Relaxed structures: amorphous Zr44La22Si20Hf14 oxide

A learned potential made each cell by melting and quenching, and DFT then relaxed it at 0 K.

A cell of the glass, with its volume free (Hf5La8O66Si7Zr15), relaxed in r2SCAN+rVV10:
101
Lattice="11.063 0 0 0 11.063 0 0 0 11.063" pbc="T T T"
Zr 6.185 8.164 0.241
O 9.901 2.88 0.307
Zr 5.646 0.725 0.514
O 7.335 2.281 0.621
O 2.052 0.027 0.67
O 1.675 2.915 0.714
O 7.11 10.087 0.811
O 6.303 6.276 1.005
O 2.305 7.749 1.072
Zr 3.564 3.403 1.218
O 10.025 5.8 1.268
La 10.849 0.182 1.428
Zr 11.057 3.8 1.646
Zr 3.091 9.554 1.594
O 5.318 2.411 2.037
O 9.426 9.369 2.01
O 5.15 8.404 2.056
O 3.825 5.214 2.225
Si 8.017 10.159 2.208
O 4.602 11.013 2.162
O 8.372 0.665 2.543
O 1.238 5.135 2.488
La 0.251 7.402 2.512
O 1.185 9.635 2.63
Zr 7.412 2.767 2.688
O 0.27 2.024 2.845
O 9.282 3.639 3.031
Zr 5.521 6.172 2.959
O 3.004 2.853 3.366
O 6.674 4.562 3.443
O 7.04 9.579 3.385
O 3.479 9.053 3.623
Zr 4.565 1.313 3.72
Si 5.249 9.104 3.661
Hf 2.601 4.781 3.976
O 6.625 1.868 4.258
O 5.623 7.686 4.404
O 2.679 0.504 4.455
O 1.785 6.628 4.642
Hf 1.101 1.858 4.672
O 4.379 5.474 4.659
O 10.246 6.046 4.696
Zr 1.719 9.681 4.675
O 5.193 10.482 4.687
Hf 9.879 4.076 4.856
O 0.091 8.4 4.92
O 0.927 3.908 4.963
O 0.271 0.009 5.215
Si 0.327 6.899 5.471
La 7.366 10.802 5.549
O 4.469 1.956 5.616
O 10.205 2.226 5.681
La 5.831 3.89 5.882
O 8.424 4.075 6.23
O 2.75 9.593 6.407
La 3.34 6.802 6.541
Zr 3.499 0.492 6.622
O 1.743 1.515 6.736
O 3.414 4.374 6.657
O 0.679 6.517 6.97
O 7.603 9.045 7.012
O 6.861 1.803 7.126
Zr 0.031 0.469 7.28
O 9.04 0.381 7.357
O 4.967 8.16 7.418
Zr 8.824 2.474 7.451
O 5.348 10.808 7.485
Si 6.559 8.081 7.786
O 11.02 9.471 7.783
O 7.062 6.6 7.966
Si 5.813 1.157 8.205
O 4.451 2.023 8.176
O 5.749 4.31 8.249
O 10.628 2.312 8.272
La 0.534 4.616 8.421
Hf 3.812 3.982 8.574
O 2.854 5.857 8.636
O 3.109 11.059 8.729
Zr 4.201 9.373 8.999
O 2.092 3.035 9.148
O 6.409 8.94 9.249
Si 0.759 9.367 9.204
O 9.502 5.417 9.27
O 2.205 8.605 9.306
La 8.619 9.847 9.277
O 8.175 2.933 9.352
O 0.662 11.031 9.477
O 6.436 0.747 9.627
La 7.126 5.221 9.756
Zr 2.267 1.263 10.073
O 4.547 7.528 10.204
O 10.757 8.676 10.265
O 0.866 5.944 10.395
O 9.141 0.591 10.586
Zr 2.845 6.467 10.598
Hf 10.006 6.726 10.59
O 8.15 7.607 10.607
Si 8.647 2.123 10.679
O 3.902 4.646 10.676
O 4.076 1.838 10.922
O 4.582 10.003 10.915

A cell of the glass, with its volume free (Hf5La8O68Si7Zr16), relaxed in r2SCAN+rVV10:
104
Lattice="11.1069 0 0 0 11.1069 0 0 0 11.1069" pbc="T T T"
Si 5.761 5.681 0.009
O 5.813 10.907 0.234
Si 0.606 1.278 0.287
O 10.15 5.279 0.422
O 3.977 8.945 0.351
O 0.191 10.813 0.492
O 7.567 8.766 0.623
La 8.46 3.42 0.702
Zr 9.307 9.876 0.741
O 10.779 2.463 0.826
O 7.154 5.31 0.772
O 2.095 1.314 0.899
O 1.281 6.275 0.892
Zr 0.831 4.333 0.963
Zr 2.59 10.383 1.039
O 8.265 0.66 1.23
La 4.617 2.291 1.216
O 4.943 6.388 1.253
Hf 3.023 7.265 1.283
O 10.257 8.119 1.291
Zr 5.763 9.295 1.708
O 2.772 3.787 1.925
O 1.77 8.911 2.097
La 8.515 6.682 2.236
O 3.974 11.074 2.346
O 6.865 2.444 2.571
O 4.302 8.312 2.744
O 9.362 9.975 2.796
O 0.285 4.292 2.927
O 8.771 4.453 2.968
O 6.795 8.076 3.052
O 6.393 10.652 3.1
O 2.747 6.081 3.164
Zr 0.087 8.806 3.287
Zr 7.96 0.819 3.356
Si 3.162 4.478 3.356
O 4.793 4.502 3.463
Zr 5.291 6.668 3.551
O 10.426 7.01 3.71
Si 10.053 3.91 3.792
O 9.596 2.317 3.933
O 7.038 5.969 4.325
Zr 4.777 0.011 4.394
Zr 1.009 6.026 4.646
O 4.102 1.837 4.743
La 6.713 3.761 4.673
O 2.406 4.081 4.744
O 1.413 8.041 4.82
O 11.064 10.104 4.808
O 6.559 1.353 4.972
O 8.615 0.017 5.156
O 10.455 4.626 5.2
O 4.543 7.008 5.299
La 8.276 8.72 5.332
O 1.592 0.854 5.375
O 3.553 9.782 5.431
O 6.015 10.031 5.807
La 10.518 1.189 5.895
Zr 1.575 9.872 6.053
Zr 2.783 2.294 6.182
O 9.887 7.579 6.425
O 1.19 5.848 6.59
Zr 4.795 8.42 6.588
Zr 7.201 0.428 6.716
O 8.721 4.668 7.143
O 6.707 7.588 7.076
O 3.144 0.6 7.34
O 8.482 2.058 7.25
O 6.027 4.355 7.266
Zr 10.344 6.023 7.376
O 8.16 9.963 7.389
O 0.996 2.796 7.47
O 0.146 10.727 7.468
O 3.764 3.288 7.75
O 3.82 7.216 7.894
Zr 7.087 5.852 8.047
O 1.884 9.009 7.993
Si 8.687 3.377 8.148
O 5.904 1.192 8.156
La 2.638 5.286 8.418
O 4.91 9.488 8.641
Hf 4.172 0.286 8.911
Zr 5.501 3.082 8.932
O 8.847 6.64 8.878
Si 0.524 2.777 9.002
O 10.057 3.257 9.027
O 0.451 6.187 9.025
O 7.567 3.84 9.232
La 7.605 8.756 9.209
Hf 0.629 10.068 9.259
Hf 3.277 8.388 9.466
O 0.533 1.262 9.709
O 6.143 6.558 9.778
O 10.082 8.976 9.918
O 2.617 10.571 9.994
O 4.173 1.886 10.089
O 1.35 3.698 10.057
O 8.222 10.932 10.075
O 3.282 6.622 10.407
O 1.423 8.461 10.52
O 5.029 4.315 10.584
Hf 10.942 7.11 10.678
O 6.724 2.111 10.771
Si 7.188 0.596 11.046

A cell of the glass, with its volume free (Hf5La8O66Si7Zr15), relaxed in r2SCAN+rVV10:
101
Lattice="11.087 0 0 0 11.087 0 0 0 11.087" pbc="T T T"
O 4.945 10.491 0.11
O 1.227 7.223 0.25
Si 2.126 8.6 0.331
La 4.32 1.64 0.419
Zr 8.318 4.355 0.454
Si 10.608 9.891 0.465
O 10.059 0.318 0.712
O 1.173 9.922 0.669
Zr 0.37 2.369 1.054
La 2.424 5.299 1.179
O 9.885 5.791 1.321
O 3.273 8.387 1.412
O 9.645 3.036 1.476
O 10.027 8.779 1.474
Zr 8.084 1.328 1.581
O 7.361 5.804 1.639
Zr 7.939 7.785 1.638
O 7.196 3.201 1.846
O 4.584 5.81 1.818
O 5.998 1.113 1.932
O 5.974 8.21 1.853
O 7.682 10.248 1.917
O 4.31 3.192 2.209
O 1.164 3.721 2.284
Zr 5.677 10.218 2.296
O 0.763 0.978 2.527
O 3.475 0.505 2.643
Zr 5.933 4.516 2.599
Zr 4.268 7.498 2.912
O 2.228 6.765 3.256
La 10.615 4.843 3.448
Si 2.026 0.677 3.476
O 8.855 1.233 3.48
O 8.482 7.966 3.487
La 10.026 10.244 3.488
Zr 4.62 1.826 3.921
O 4.617 9.175 3.898
O 5.997 0.252 4.278
O 8.576 3.794 4.264
O 6.693 5.711 4.268
O 2.403 2.043 4.36
O 1.714 10.487 4.388
O 5.602 3.464 4.507
O 4.122 6.07 4.757
Si 2.479 6.324 4.822
O 1.538 5.03 5.018
Si 7.962 5.058 5.038
O 10.324 8.736 5.21
O 9.234 6.061 5.327
O 7.982 9.993 5.264
Zr 9.155 2.029 5.446
O 10.811 3.265 5.473
Hf 8.356 8.003 5.462
O 10.381 0.453 5.627
Si 6.744 10.963 5.709
O 4.225 1.165 5.861
O 2.29 7.453 5.95
La 3.421 9.855 5.942
Zr 1.672 3.206 6.041
Zr 5.352 4.83 6.051
O 7.431 1.225 6.349
O 6.505 7.568 6.258
O 3.601 3.825 6.532
O 7.423 4.728 6.513
Hf 10.461 9.92 6.776
O 5.847 10.274 6.856
O 9.055 8.407 7.406
O 1.218 9.66 7.407
O 9.166 2.631 7.622
Si 5.664 7.707 7.622
Hf 4.299 1.943 7.675
O 1.072 4.443 7.736
La 9.811 4.908 7.687
O 2.034 2.027 7.784
O 5.691 3.531 7.773
O 4.267 8.526 7.805
O 5.135 6.149 7.864
La 2.125 7.147 8.291
O 9.405 10.915 8.278
O 3.663 0.086 8.478
Zr 7.971 1.374 8.734
O 5.861 1.177 8.838
O 11.022 6.735 8.785
O 6.533 8.341 8.852
Hf 8.511 9.127 9.188
Zr 5.366 10.224 9.196
Hf 1.905 3.558 9.327
Zr 5.067 4.647 9.32
La 1.533 10.982 9.259
O 3.885 2.95 9.545
O 3.056 5.29 9.78
O 7.365 10.601 9.773
O 9.155 5.169 9.878
O 2.627 8.904 9.912
O 10.47 9.286 10.044
O 8.16 2.178 10.571
O 1.79 1.791 10.692
O 6.32 4.412 10.711
Zr 10.335 6.76 10.671
O 8.496 7.732 10.677
O 0.69 4.107 10.78

A cell of the glass, with its volume free (Hf5La8O68Si7Zr16), relaxed in r2SCAN+rVV10:
104
Lattice="11.0682 0 0 0 11.0682 0 0 0 11.0682" pbc="T T T"
O 1.499 9.535 0.131
Si 6.789 2.531 0.169
O 5.094 7.222 0.188
Zr 3.82 3.426 0.386
O 10.588 7.929 0.437
O 2.631 1.016 0.465
Zr 0.486 3.459 0.71
O 2.163 7.197 0.852
Hf 8.845 9.148 1.01
O 7.477 7.538 1.138
Si 1.023 8.346 1.135
La 9.208 5.621 1.273
O 10.232 10.54 1.354
O 4.213 5.087 1.529
O 0.473 1.501 1.604
O 7.335 2.248 1.669
O 9.729 3.318 1.675
Hf 5.46 11.053 1.736
Zr 9.255 1.42 1.82
O 0.434 5.298 1.818
O 7.478 10.451 1.829
O 4.65 1.962 1.913
O 2.287 3.36 1.928
Zr 5.564 6.643 2.096
Zr 2.34 5.529 2.234
O 6.948 5.23 2.258
O 5.393 8.994 2.461
Hf 2.434 1.379 2.593
O 3.567 10.776 2.624
O 1.101 8.673 2.724
O 9.038 8.635 2.963
O 3.787 6.747 3.425
O 9.242 5.544 3.629
Zr 7.18 9.187 3.62
O 6.084 0.46 3.749
O 9.231 0.944 3.768
Hf 5.431 2.519 3.821
O 3.399 2.373 4.147
O 6.695 7.203 4.119
La 3.508 9.019 4.058
La 10.67 9.99 4.105
O 1.236 1.014 4.17
O 1.957 4.826 4.217
O 5.323 4.503 4.29
Zr 7.446 5.172 4.3
O 7.608 3.03 4.418
Si 8.904 2.093 4.921
O 10.246 2.953 5.117
Zr 3.709 5.456 5.22
Zr 1.593 2.811 5.286
La 10.697 5.702 5.349
O 5.532 9.426 5.319
O 8.213 9.746 5.281
O 0.216 8.05 5.669
O 5.395 1.969 5.79
Zr 6.346 0.144 5.95
O 2.623 7.084 5.991
O 8.237 1.186 6.148
O 8.193 5.707 6.188
O 2.224 9.644 6.311
O 10.793 10.983 6.289
O 3.323 3.844 6.386
O 0.8 4.179 6.51
O 5.134 6.129 6.588
La 6.921 7.812 6.64
Si 1.554 8.137 6.581
O 2.177 1.672 7.035
Zr 9.173 10.592 7.407
Zr 4.295 2.372 7.471
O 7.147 10.039 7.474
Hf 1.318 11.004 7.514
O 5.204 0.492 7.793
O 9.241 8.56 7.8
O 10.536 6 7.98
O 5.408 3.911 8.094
Si 5.073 5.511 8.119
O 1.276 8.128 8.214
O 9.797 2.731 8.355
La 8.524 4.77 8.421
La 1.052 4.1 8.716
O 6.486 6.146 8.712
O 8.144 0.713 8.815
O 3.748 6.005 8.86
O 10.824 10.707 8.877
O 5.557 8.694 8.995
Zr 10.359 7.598 9.061
O 2.467 10.85 9.205
Zr 6.333 10.636 9.291
Si 9.018 1.91 9.478
O 3.911 2.015 9.602
O 8.708 6.7 9.911
La 3.334 8.098 9.928
O 0.872 2.168 10.07
O 7.945 2.988 10.137
Si 3.453 0.563 10.221
Zr 6.784 7.562 10.229
O 7.769 9.408 10.31
O 10.481 4.59 10.405
O 4.537 10.492 10.729
O 9.646 1.232 10.796
O 2.25 4.415 10.755
Zr 0.544 0.331 10.861
O 6.319 1.005 10.864
O 5.745 3.703 11.001

A cell of the glass, with its volume free (Hf5La8O68Si7Zr16), relaxed in r2SCAN+rVV10:
104
Lattice="11.2823 0 0 0 11.2823 0 0 0 11.2823" pbc="T T T"
O 7.116 1.56 0.045
O 5.102 7.884 0.043
O 10.755 5.578 0.236
O 2.261 6.966 0.311
O 1.957 9.693 0.393
O 10.379 10.239 0.37
O 3.101 4.281 0.528
O 5.01 11.274 0.503
Zr 10.36 3.486 0.619
O 9.219 7.704 0.558
Hf 7.007 8.207 0.699
O 8.484 4.211 0.852
Si 4.636 4.661 0.878
Hf 0.776 11.263 0.91
O 5.631 3.418 1.192
O 10.616 1.55 1.308
O 7.289 6.596 1.806
La 3.614 7.869 1.92
O 8.36 0.485 2.011
Zr 9.105 5.916 1.964
Si 5.228 10.67 1.966
Zr 6.858 2.072 2.119
O 4.535 5.682 2.146
Zr 9.892 9.114 2.115
O 5.894 9.219 2.052
O 10.861 4.27 2.473
O 1.835 0.592 2.552
O 3.795 10.226 2.607
O 10.97 10.633 2.792
O 5.828 0.499 3.002
O 10.437 7.349 2.95
O 8.251 9.278 3.111
Zr 9.849 1.094 3.322
O 8.406 2.655 3.258
Si 2.673 10.931 3.53
O 1.934 3.548 3.768
Si 0.357 3.924 3.855
O 2.602 6.998 3.92
O 5.693 2.863 3.991
O 8.769 5.564 3.977
La 3.861 4.764 4.23
O 2.002 9.589 4.195
O 10.994 2.491 4.425
O 3.394 0.557 4.654
O 0.189 5.129 4.932
Si 2.038 8.124 4.948
O 9.415 -0.001 4.963
Zr 10.04 6.77 4.962
Zr 7.885 9.972 5.032
Hf 5.373 1.175 5.124
La 7.607 3.822 5.122
O 0.514 7.892 5.536
O 5.875 10.397 5.459
O 5.693 5.442 5.556
O 9.053 8.423 5.575
O 7.245 1.463 5.847
La 1.777 1.985 5.791
O 2.923 8 6.292
O 2.785 4.27 6.416
O 4.37 2.113 6.595
O 1.655 11.118 6.752
O 10.129 6.104 6.95
O 7.793 5.492 6.993
Si 6.221 5.893 7.008
La 10.754 9.81 6.964
O 8.269 10.345 7.122
La 1.305 5.891 7.194
La 4.465 9.473 7.2
O 8.837 3.31 7.264
Zr 8.462 1.173 7.522
O 5.895 7.414 7.518
O 10.634 1.103 7.63
Si 9.369 4.838 7.714
Zr 3.796 3.479 8.141
O 10.994 4.216 8.136
O 1.933 2.257 8.23
O 5.465 4.992 8.2
Zr 1.907 0.167 8.701
O 6.971 1.63 8.722
O 9.667 8.426 8.778
O 1.014 9.603 8.832
O 6.074 10.155 8.83
Hf 11.223 2.448 9.036
O 2.646 4.976 9.05
O 3.775 11.091 9.001
O 3.607 7.969 9.068
Hf 7.95 9.496 9.081
O 8.919 5.24 9.275
O 8.967 11.229 9.291
O 0.619 6.864 9.514
O 4.705 2.458 9.619
Zr 5.29 6.926 9.587
Zr 5.524 0.594 9.906
O 7.264 7.588 9.941
Zr 9.858 6.872 10.04
La 7.078 3.624 10.129
Zr 1.955 8.388 10.121
O 9.535 2.389 10.242
O 0.786 0.822 10.306
O 0.692 3.411 10.701
Zr 1.646 5.199 10.789
O 5.347 5.284 10.808
O 7.72 9.984 11.116
Zr 8.951 0.465 11.254

A cell of the glass, with its volume free (Hf5La6O63Si7Zr15), relaxed in r2SCAN+rVV10:
96
Lattice="10.7956 0 0 0 10.7956 0 0 0 10.7956" pbc="T T T"
O 6.008 0.781 0.043
Si 6.841 5.837 0.037
Hf 4.343 10.405 0.112
O 8.386 5.455 0.445
O 10.121 8.354 0.517
O 2.711 4.233 0.746
O 7.918 2.966 0.795
Zr 7.943 8.553 0.842
O 4.04 6.76 1.008
O 4.925 3.166 1.132
O 3.055 9.207 1.323
O 5.841 9.268 1.393
O 8.502 10.391 1.358
O 6.178 5.39 1.495
Zr 3.098 2.216 1.625
Hf 1.035 8.583 1.635
O 0.563 10.687 1.599
O 0.813 2.513 1.675
Hf 0.871 4.763 1.877
Hf 4.21 4.957 2.064
O 4.417 0.662 2.205
La 6.971 0.839 2.34
O 1.264 6.646 2.288
Zr 7.923 4.582 2.446
O 8.023 7.321 2.394
Hf 4.506 8.324 2.546
Si 0.657 1.162 2.613
O 9.851 4.896 2.802
O 2.44 4.19 3.17
O 2.164 1.197 3.286
O 7.627 2.836 3.488
O 4.452 6.497 3.532
O 0.364 8.699 3.572
O 4.706 3.553 3.664
O 10.372 1.291 3.774
O 3.274 9.308 3.861
La 9.537 7.109 4.017
Zr 3.86 0.398 4.208
O 6.963 5.153 4.24
O 5.806 8.773 4.297
O 5.817 1 4.42
O 8.157 10.555 4.375
Zr 6.287 3.238 4.883
Zr 3.125 3.963 5.152
Zr 5.773 6.797 5.194
La 1.986 8.07 5.34
Zr 9.71 0.439 5.461
O 3.451 1.974 5.5
O 1.662 5.417 5.474
O 7.747 7.321 5.542
Zr 6.633 10.193 5.627
O 4.848 4.766 5.845
O 9.78 5.26 5.87
O 0.64 10.41 6.163
O 4.48 10.472 6.228
O 4.149 7.558 6.282
Si 0.439 5.598 6.548
O 9.075 1.957 6.587
O 6.45 1.476 6.783
O 7.226 3.852 6.797
O 0.325 7.223 6.774
O 8.527 10.07 6.858
Zr 8.139 5.88 7.049
O 3.17 3.656 7.349
O 6.155 6.237 7.305
Si 7.712 2.374 7.363
Zr 4.057 1.446 7.467
O 6.429 9.08 7.501
O 2.394 9.168 7.514
Si 1.308 10.383 7.672
Zr 4.391 8.919 7.793
O 2.078 1.025 7.918
Zr 4.842 4.838 8.019
O 0.774 4.984 7.991
O 8.65 7.634 8.073
Si 7.987 9.106 8.078
O 4.971 2.816 8.748
O 9.025 5.137 8.671
O 0.284 9.903 8.812
O 4.442 10.764 8.832
O 7.854 2.431 8.979
O 3.64 5.983 9.204
La 10.685 7.055 9.292
La 1.784 3.408 9.354
O 8.145 9.676 9.571
O 10.555 2.38 9.652
O 6.23 4.798 9.732
O 4.181 8.482 9.813
Zr 9.255 3.831 10.11
La 9.928 0.261 10.41
Zr 6.17 2.662 10.394
Si 3.384 7.144 10.352
O 6.777 7.357 10.403
O 1.817 7.486 10.525
O 2.976 1.197 10.782
O 0.171 4.834 10.754
